Relaxed structures from a DFT study of these cases:
- the reaction Hf* + PEt3(g) → Hf(PEt3)* at a top Hf atom (originally bonded to 6 F) on HfF4(100)
- the reaction Hf(PEt3)* + 4 F* → Hf vacancy + HfF4(PEt3)(g) at a top Hf atom (originally bonded to 6 F) on HfF4(100)
- the reaction Hf* + 4 F* → Hf vacancy + HfF4(g) at a top Hf atom (originally bonded to 6 F) on HfF4(100)
- the reaction Hf* + 4 F* + PEt3(g) → Hf vacancy + HfF4(PEt3)(g) at a top Hf atom (originally bonded to 6 F) on HfF4(100)
- the etch reaction HfF4(s) + PEt3(g) → HfF4(PEt3)(g) of bulk HfF4 (C2/c)
- a top Hf atom (originally bonded to 6 F) carrying 1 PEt3 on HfF4(100)

They can include metastable forms and reference structures, such as a clean host or a free molecule. Learned potentials proposed many of the starting structures, and made any amorphous part.

A slab (C6F128H15Hf32P), relaxed in r2SCAN+rVV10 with the first 54 atoms held:
182
Lattice="12.5099 0 0 -3.1301 12.1119 0 0 0 32.5" pbc="T T F"
F 6.862 3.337 6
F -0.847 4.198 6.009
F -0.958 9.393 6
F 3.844 10.254 6.009
F 12.185 1.041 6.611
F 3.534 3.062 6.595
F 4.365 7.097 6.611
F 8.224 9.118 6.595
F 9.27 5.714 6.898
F 1.45 11.769 6.898
F 7.005 0.626 7.086
F -0.815 6.682 7.086
F 9.272 3.13 7.294
F 1.452 9.186 7.294
Hf 7.364 2.529 7.61
Hf 10.753 4.718 7.566
Hf -0.456 8.585 7.61
Hf 2.933 10.774 7.566
F 1.586 2.205 8.095
F 6.276 8.261 8.095
F 4.196 5.037 8.199
F 8.885 11.093 8.199
F 5.468 2.561 8.308
F 10.158 8.617 8.308
F 11.482 2.902 8.389
F 3.661 8.958 8.389
Hf -0.117 1.059 8.47
Hf 3.429 3.119 8.461
Hf 4.573 7.115 8.47
Hf 8.118 9.175 8.461
F 7.421 4.031 8.985
F -0.319 5.206 9.028
F -0.399 10.087 8.985
F 4.371 11.262 9.028
F 1.973 4.347 9.243
F 6.662 10.404 9.243
F 10.512 0.708 9.254
F 3.602 1.217 9.28
F 8.157 1.512 9.276
F 6.129 6.044 9.302
F 2.691 6.764 9.254
F 8.292 7.274 9.28
F 0.337 7.568 9.277
F -1.691 12.1 9.302
F 9.638 5.04 9.384
F 1.818 11.096 9.384
F 0.243 1.979 10.409
F 4.248 3.604 10.396
Hf 7.881 5.522 10.368
Hf 1.084 5.927 10.354
F 4.932 8.034 10.41
F 8.938 9.661 10.396
Hf 0.06 11.578 10.368
Hf 5.774 11.983 10.354
F 7.151 0.32 11.406
F 6.287 4.602 11.421
F 2.781 5.403 11.413
F -0.666 6.354 11.415
F -1.534 10.649 11.409
F 7.47 11.459 11.414
F 4.667 0.399 11.497
F 2.286 0.913 11.523
F 9.426 1.51 11.527
F 8.661 3.912 11.464
F 0.612 4.203 11.451
F 9.347 6.443 11.515
F 6.978 6.979 11.523
F 1.622 7.574 11.504
F 0.844 9.978 11.467
F 5.299 10.261 11.454
F 0.003 0.391 12.35
Hf 0.914 2.273 12.336
F 2.783 3.076 12.348
Hf 4.383 4.427 12.313
Hf 5.605 8.324 12.335
Hf 9.079 10.484 12.305
F 4.691 6.447 12.351
F 7.472 9.142 12.364
F 11.419 2.576 12.708
F 3.606 8.634 12.701
F 9.849 8.628 12.74
F 5.167 2.575 12.751
Hf 5.96 0.71 13.105
F 7.55 2.073 13.126
Hf 9.427 2.879 13.131
F 10.336 4.754 13.079
Hf 10.651 6.77 13.121
F -0.271 8.124 13.066
Hf 1.611 8.916 13.119
F 2.509 10.812 13.083
F 0.891 3.616 13.929
F 5.682 4.776 13.947
F 5.595 9.666 13.933
F -2.112 10.816 13.919
F 4.497 11.835 13.892
F 4.006 0.513 13.968
F 9.76 0.991 14.021
F 1.614 1.223 14.035
F 8.084 4.209 14.015
F 3.167 4.885 13.958
F -0.227 5.789 13.957
F 8.725 6.585 14.03
F 1.903 7.031 13.999
F 0.264 10.213 14.032
F 7.88 10.973 13.967
F 6.289 7.268 14.051
F -1.71 7.536 15.04
F 2.376 9.242 15.029
Hf 6.127 11.334 15.046
F 6.058 1.393 15.05
F 10.169 3.207 15.062
Hf 1.439 5.268 15.084
Hf 7.141 5.691 15.116
Hf -0.655 11.736 15.08
F 7.045 9.743 16.021
F 8.318 0.797 16.105
F 2.287 3.637 16.056
F 4.548 10.511 16.133
F -2.443 12.099 16.135
F 6.752 3.862 16.161
F -0.179 4.428 16.158
F 8.881 5.204 16.238
F 0.519 6.825 16.18
F -1.082 9.996 16.219
F 1.115 11.262 16.168
F 2.848 6.046 16.333
F 5.433 5.962 16.292
F 2.842 1.145 16.423
F 7.528 7.242 16.416
F 10.575 0.023 16.46
Hf 6.885 1.978 16.972
Hf 10.457 4.122 16.986
Hf -0.92 8.07 16.979
F 3.748 8.361 17.04
Hf 2.668 10.138 16.955
F 4.881 2.392 17.137
F 9.568 8.46 17.086
F 11.513 2.293 17.159
F 0.975 8.974 17.25
F 6.216 0.038 17.342
F 8.797 2.887 17.288
F 10.886 6.133 17.34
Hf 12.031 0.454 17.817
Hf 7.619 8.812 17.837
Hf 2.885 2.675 17.861
Hf 4.166 6.534 17.909
F 3.951 4.49 18.066
F 8.901 10.579 18.111
F 5.887 7.647 18.244
F 1.297 1.209 18.372
F 1.481 3.782 18.538
F 6.426 10.153 18.52
H 7.21 5.011 18.718
F -0.969 8.263 18.846
F 2.788 10.048 18.831
F 6.893 2.079 18.854
F 10.543 4.054 18.862
F 2.577 6.924 18.871
F 11.171 0.715 19.465
F 3.616 2.106 19.516
F 8.275 8.094 19.468
C 7.448 4.9 19.783
H 8.157 4.079 19.874
H 7.942 5.816 20.106
H 5.727 3.669 20.267
H 4.514 8.909 20.3
P 4.918 5.902 20.453
C 6.19 4.604 20.596
H 3.099 4.411 20.774
H 6.533 7.568 20.975
H 2.682 6.04 21.238
C 3.453 5.275 21.344
C 4.632 8.548 21.323
C 5.552 7.331 21.393
H 6.44 4.484 21.654
H 3.636 8.332 21.714
H 5.05 9.369 21.905
H 5.715 7.011 22.427
C 3.672 4.903 22.807
H 4.414 4.113 22.92
H 2.737 4.54 23.236
H 3.992 5.762 23.399

A slab (C6F128H15Hf32P), relaxed in r2SCAN+rVV10 with the first 54 atoms held:
182
Lattice="12.5099 0 0 -3.1301 12.1119 0 0 0 32.5" pbc="T T F"
F 6.862 3.337 6
F -0.847 4.198 6.009
F -0.958 9.393 6
F 3.844 10.254 6.009
F 12.185 1.041 6.611
F 3.534 3.062 6.595
F 4.365 7.097 6.611
F 8.224 9.118 6.595
F 9.27 5.714 6.898
F 1.45 11.769 6.898
F 7.005 0.626 7.086
F -0.815 6.682 7.086
F 9.272 3.13 7.294
F 1.452 9.186 7.294
Hf 7.364 2.529 7.61
Hf 10.753 4.718 7.566
Hf -0.456 8.585 7.61
Hf 2.933 10.774 7.566
F 1.586 2.205 8.095
F 6.276 8.261 8.095
F 4.196 5.037 8.199
F 8.885 11.093 8.199
F 5.468 2.561 8.308
F 10.158 8.617 8.308
F 11.482 2.902 8.389
F 3.661 8.958 8.389
Hf -0.117 1.059 8.47
Hf 3.429 3.119 8.461
Hf 4.573 7.115 8.47
Hf 8.118 9.175 8.461
F 7.421 4.031 8.985
F -0.319 5.206 9.028
F -0.399 10.087 8.985
F 4.371 11.262 9.028
F 1.973 4.347 9.243
F 6.662 10.404 9.243
F 10.512 0.708 9.254
F 3.602 1.217 9.28
F 8.157 1.512 9.276
F 6.129 6.044 9.302
F 2.691 6.764 9.254
F 8.292 7.274 9.28
F 0.337 7.568 9.277
F -1.691 12.1 9.302
F 9.638 5.04 9.384
F 1.818 11.096 9.384
F 0.243 1.979 10.409
F 4.248 3.604 10.396
Hf 7.881 5.522 10.368
Hf 1.084 5.927 10.354
F 4.932 8.034 10.41
F 8.938 9.661 10.396
Hf 0.06 11.578 10.368
Hf 5.774 11.983 10.354
F 7.153 0.315 11.408
F 0.612 4.202 11.449
F 6.287 4.602 11.42
F 2.782 5.402 11.415
F -0.666 6.354 11.414
F -1.534 10.653 11.411
F 7.471 11.458 11.411
F 4.667 0.401 11.495
F 2.288 0.919 11.519
F 9.429 1.51 11.526
F 8.662 3.912 11.464
F 9.348 6.441 11.516
F 6.978 6.98 11.523
F 1.622 7.569 11.51
F 0.841 9.974 11.463
F 5.301 10.26 11.452
F 0.005 0.391 12.347
Hf 0.914 2.274 12.336
Hf 4.383 4.429 12.315
Hf 5.605 8.325 12.334
Hf 9.078 10.484 12.306
F 2.784 3.081 12.356
F 4.693 6.448 12.352
F 7.472 9.141 12.369
F 5.166 2.576 12.748
F 11.418 2.573 12.711
F 3.606 8.632 12.701
F 9.853 8.626 12.735
Hf 5.957 0.711 13.103
F 7.549 2.072 13.117
Hf 9.426 2.878 13.13
F 10.338 4.754 13.083
Hf 10.655 6.769 13.12
F -0.267 8.121 13.069
Hf 1.612 8.918 13.121
F 2.508 10.811 13.068
F 0.89 3.619 13.927
F 5.689 4.778 13.943
F 5.584 9.67 13.929
F -2.119 10.811 13.921
F 4.479 11.832 13.911
F 4.012 0.51 13.972
F 9.743 0.991 14.022
F 1.618 1.22 14.029
F 8.086 4.206 14.016
F 3.174 4.896 13.969
F -0.22 5.79 13.956
F 8.724 6.588 14.026
F 1.912 7.036 14.018
F 0.26 10.217 14.024
F 7.869 10.984 13.959
F 6.291 7.274 14.053
F 6.062 1.411 15.044
F -1.711 7.529 15.039
F 2.372 9.258 15.027
Hf 6.118 11.333 15.048
F 10.17 3.202 15.063
Hf 1.442 5.266 15.092
Hf 7.148 5.695 15.113
Hf -0.658 11.733 15.08
F 2.285 3.619 16.037
F 7.057 9.732 15.987
F 8.312 0.787 16.117
F -2.449 12.105 16.122
F 6.756 3.876 16.166
F -0.18 4.426 16.16
F 8.891 5.205 16.227
F 0.515 6.829 16.177
F -1.086 9.994 16.216
F 4.557 10.485 16.158
F 1.11 11.256 16.173
F 5.429 5.962 16.278
F 2.84 1.138 16.417
F 2.813 6.017 16.412
F 7.529 7.228 16.434
F 10.578 0.014 16.452
Hf 6.872 1.984 16.966
Hf 10.454 4.118 16.985
Hf -0.922 8.069 16.979
Hf 2.664 10.136 16.967
F 4.87 2.407 17.099
F 3.661 8.321 17.053
F 9.565 8.453 17.071
F 11.498 2.294 17.173
F 6.213 0.047 17.342
F 8.786 2.886 17.282
F 10.888 6.129 17.339
F 0.965 8.974 17.266
Hf 12.026 0.449 17.815
Hf 7.632 8.853 17.814
Hf 2.879 2.665 17.851
Hf 4.213 6.514 17.921
F 3.925 4.47 18.09
F 8.963 10.574 18.096
F 5.846 7.781 18.171
F 1.286 1.199 18.36
F 1.456 3.759 18.519
F 6.5 10.25 18.489
F 6.844 2.147 18.848
F -0.982 8.244 18.847
F 2.794 10.061 18.84
F 10.492 4.068 18.866
H 7.672 5.823 19.112
F 2.812 6.903 19.128
F 8.25 8.105 19.449
F 11.176 0.695 19.47
F 3.608 1.985 19.461
H 7.15 4.201 19.558
C 7.254 5.225 19.926
P 5.535 5.8 20.206
H 2.694 4.714 20.542
H 4.92 3.544 20.625
H 9.159 4.837 20.839
H 6.385 7.918 20.88
C 8.198 5.264 21.124
H 4.644 7.847 21.056
C 4.763 4.469 21.184
C 5.569 7.301 21.265
C 3.277 4.684 21.461
H 8.372 6.288 21.452
H 7.809 4.683 21.962
H 3.091 5.62 21.991
H 2.893 3.867 22.073
H 5.327 4.374 22.117
C 5.718 7.08 22.769
H 6.631 6.543 23.017
H 4.876 6.524 23.18
H 5.752 8.047 23.274

A slab (C6F128H15Hf32P), relaxed in r2SCAN+rVV10 with the first 54 atoms held:
182
Lattice="12.5099 0 0 -3.1301 12.1119 0 0 0 32.5" pbc="T T F"
F 6.862 3.337 6
F -0.847 4.198 6.009
F -0.958 9.393 6
F 3.844 10.254 6.009
F 12.185 1.041 6.611
F 3.534 3.062 6.595
F 4.365 7.097 6.611
F 8.224 9.118 6.595
F 9.27 5.714 6.898
F 1.45 11.769 6.898
F 7.005 0.626 7.086
F -0.815 6.682 7.086
F 9.272 3.13 7.294
F 1.452 9.186 7.294
Hf 7.364 2.529 7.61
Hf 10.753 4.718 7.566
Hf -0.456 8.585 7.61
Hf 2.933 10.774 7.566
F 1.586 2.205 8.095
F 6.276 8.261 8.095
F 4.196 5.037 8.199
F 8.885 11.093 8.199
F 5.468 2.561 8.308
F 10.158 8.617 8.308
F 11.482 2.902 8.389
F 3.661 8.958 8.389
Hf -0.117 1.059 8.47
Hf 3.429 3.119 8.461
Hf 4.573 7.115 8.47
Hf 8.118 9.175 8.461
F 7.421 4.031 8.985
F -0.319 5.206 9.028
F -0.399 10.087 8.985
F 4.371 11.262 9.028
F 1.973 4.347 9.243
F 6.662 10.404 9.243
F 10.512 0.708 9.254
F 3.602 1.217 9.28
F 8.157 1.512 9.276
F 6.129 6.044 9.302
F 2.691 6.764 9.254
F 8.292 7.274 9.28
F 0.337 7.568 9.277
F -1.691 12.1 9.302
F 9.638 5.04 9.384
F 1.818 11.096 9.384
F 0.243 1.979 10.409
F 4.248 3.604 10.396
Hf 7.881 5.522 10.368
Hf 1.084 5.927 10.354
F 4.932 8.034 10.41
F 8.938 9.661 10.396
Hf 0.06 11.578 10.368
Hf 5.774 11.983 10.354
F 7.151 0.327 11.403
F 6.288 4.601 11.424
F 2.779 5.402 11.415
F -0.667 6.354 11.413
F -1.533 10.647 11.407
F 7.469 11.457 11.414
F 4.67 0.4 11.493
F 2.285 0.91 11.523
F 9.424 1.508 11.53
F 8.665 3.907 11.452
F 0.611 4.203 11.454
F 9.344 6.441 11.519
F 6.975 6.979 11.523
F 1.626 7.574 11.503
F 0.848 9.982 11.471
F 5.296 10.262 11.453
F 0.003 0.389 12.344
Hf 0.913 2.272 12.337
F 2.781 3.073 12.34
Hf 4.381 4.427 12.315
Hf 5.605 8.325 12.333
Hf 9.081 10.483 12.305
F 4.686 6.448 12.351
F 7.472 9.141 12.364
F 11.418 2.575 12.713
F 3.607 8.636 12.704
F 9.852 8.627 12.735
F 5.166 2.576 12.756
Hf 5.96 0.708 13.102
F 7.549 2.08 13.14
Hf 9.425 2.885 13.127
F 10.346 4.755 13.072
Hf 10.655 6.772 13.121
F -0.267 8.124 13.055
Hf 1.613 8.914 13.123
F 2.511 10.811 13.091
F 0.891 3.611 13.938
F 5.671 4.783 13.949
F 5.597 9.664 13.934
F -2.108 10.813 13.916
F 4.51 11.835 13.872
F 4 0.509 13.955
F 9.765 0.999 14.021
F 1.61 1.22 14.031
F 8.084 4.244 13.974
F 3.158 4.861 13.962
F -0.224 5.791 13.962
F 8.741 6.601 14.042
F 1.905 7.027 14.001
F 6.287 7.269 14.048
F 0.267 10.206 14.04
F 7.88 10.975 13.965
F 6.059 1.358 15.05
F -1.683 7.544 15.038
F 2.378 9.237 15.038
Hf 6.126 11.342 15.038
F 10.138 3.22 15.066
Hf 1.435 5.263 15.091
Hf 7.142 5.695 15.109
Hf -0.652 11.737 15.079
F 7.036 9.758 16.025
F 8.315 0.799 16.104
F 2.231 3.638 16.118
F 6.78 3.844 16.107
F 4.541 10.514 16.127
F -2.444 12.092 16.127
F -0.199 4.435 16.164
F 8.866 5.212 16.248
F 0.543 6.824 16.198
F -1.065 10.003 16.228
F 1.13 11.27 16.165
F 5.457 5.938 16.323
F 2.894 6.012 16.298
F 10.573 0.035 16.447
F 2.843 1.151 16.404
F 7.533 7.26 16.392
Hf 6.877 1.986 16.966
F 4.878 2.444 17.041
Hf 10.439 4.13 16.995
Hf -0.908 8.073 16.983
Hf 2.674 10.145 16.958
F 3.739 8.347 17.052
F 9.583 8.473 17.066
F 11.485 2.305 17.168
F 8.785 2.886 17.306
F 10.879 6.144 17.333
F 0.984 8.986 17.269
F 6.218 0.05 17.368
Hf 12.025 0.461 17.803
Hf 7.632 8.813 17.824
Hf 2.934 2.659 17.871
Hf 4.16 6.523 17.914
F 8.901 10.584 18.095
F 4.029 4.48 18.15
F 5.9 7.642 18.232
F 1.269 1.256 18.327
F 6.44 10.134 18.549
F 1.631 3.76 18.73
F 6.813 2.178 18.84
F 2.481 6.812 18.761
F 2.838 10.038 18.834
F 10.515 4.082 18.872
F -0.958 8.252 18.852
H 7.204 5.457 19.025
F 3.69 1.743 19.344
F 8.334 8.074 19.423
F 11.179 0.702 19.462
C 7.287 5.161 20.076
H 6.911 4.144 20.166
H 8.35 5.153 20.32
H 4.684 3.387 20.634
P 4.776 6.38 20.563
H 2.333 8.243 20.616
H 4.826 8.775 20.622
H 6.998 7.133 20.901
C 6.543 6.144 20.976
H 2.819 5.126 21.101
C 4.393 8.024 21.291
C 3.816 5.174 21.549
C 2.913 8.304 21.533
C 4.457 3.791 21.618
H 2.797 9.312 21.933
H 6.605 5.844 22.026
H 3.78 3.089 22.104
H 5.385 3.812 22.19
H 4.958 8.078 22.229
H 2.487 7.608 22.256
H 3.697 5.591 22.553

A molecule (C6F4H15HfP), relaxed in r2SCAN+rVV10:
27
C6F4H15HfP
Hf 1.266 -2.583 -0.769
F 2.744 -1.583 -0.082
F 0.051 -3.351 0.494
F 0.575 -2.063 -2.474
F 2.195 -4.169 -1.29
P -0.1 -0.228 0.016
C -1.648 0.082 -0.918
C -2.375 1.389 -0.623
C -0.6 -0.194 1.778
C 0.554 -0.54 2.717
C 0.906 1.289 -0.195
C 1.303 1.524 -1.65
H -1.384 0.007 -1.976
H -2.292 -0.778 -0.713
H -1.754 2.256 -0.856
H -3.281 1.464 -1.226
H -2.671 1.461 0.424
H -1.019 0.787 2.02
H -1.403 -0.929 1.883
H 0.221 -0.521 3.755
H 1.379 0.167 2.621
H 0.941 -1.538 2.509
H 0.366 2.148 0.213
H 1.8 1.145 0.417
H 0.432 1.698 -2.283
H 1.954 2.394 -1.734
H 1.84 0.665 -2.056

A molecule (C6F4H15HfP), relaxed in r2SCAN+rVV10:
27
C6F4H15HfP
Hf 2.09 0.645 -2.357
F 0.789 1.921 -2.936
F 3.39 0.891 -3.736
F 1.703 -1.206 -2.639
F 3.171 1.101 -0.846
P 0.178 0.289 -0.301
C -0.57 1.883 0.212
C -1.688 1.865 1.248
C -1.201 -0.832 -0.779
C -1.97 -1.537 0.336
C 0.89 -0.422 1.228
C 1.665 -1.708 0.947
H -0.906 2.359 -0.714
H 0.273 2.486 0.564
H -1.969 2.885 1.517
H -2.581 1.373 0.862
H -1.389 1.354 2.164
H -1.871 -0.226 -1.397
H -0.76 -1.57 -1.455
H -2.422 -0.838 1.037
H -2.77 -2.145 -0.09
H -1.322 -2.205 0.904
H 0.104 -0.59 1.968
H 1.561 0.341 1.631
H 2.508 -1.518 0.281
H 1.038 -2.466 0.475
H 2.059 -2.129 1.873
